Relaxed structures from a DFT study of gaseous RhBr(CO)3; name: bromotricarbonylrhodium

They can include metastable forms and fragments. An ion may have rearranged or come apart. Learned potentials proposed many of the starting structures.

The neutral form of RhBr(CO)3 (1 Br, 3 C, 3 O and 1 Rh atoms, singlet), relaxed in ωB97X-D3(BJ):
8
pbc="F F F"
Rh -0.127 -0.043 -0.165
Br -1.599 -0.538 -2.049
C 0.997 0.338 1.28
O 1.678 0.569 2.158
C 1.282 -0.899 -1.199
O 2.07 -1.401 -1.828
C -1.687 0.76 0.676
O -2.613 1.214 1.128

The cation of RhBr(CO)3 (1 Br, 3 C, 3 O and 1 Rh atoms, charge +1, doublet), relaxed in ωB97X-D3(BJ):
8
pbc="F F F"
Rh -0.101 0.116 -0.264
Br -1.624 -0.829 -1.798
C 1.033 0.292 1.36
O 1.646 0.322 2.295
C 1.31 -0.829 -1.312
O 2.07 -1.375 -1.92
C -1.705 0.934 0.593
O -2.628 1.37 1.045

The anion of RhBr(CO)3 (1 Br, 3 C, 3 O and 1 Rh atoms, charge -1, doublet), relaxed in ωB97X-D3(BJ):
8
pbc="F F F"
Rh -0.113 0.103 -0.277
Br -1.353 0.419 -2.529
C 1.077 0.768 1
O 1.775 1.019 1.884
C 1.076 -1.241 -0.971
O 1.837 -2.011 -1.35
C -1.697 0.371 0.783
O -2.602 0.571 1.459
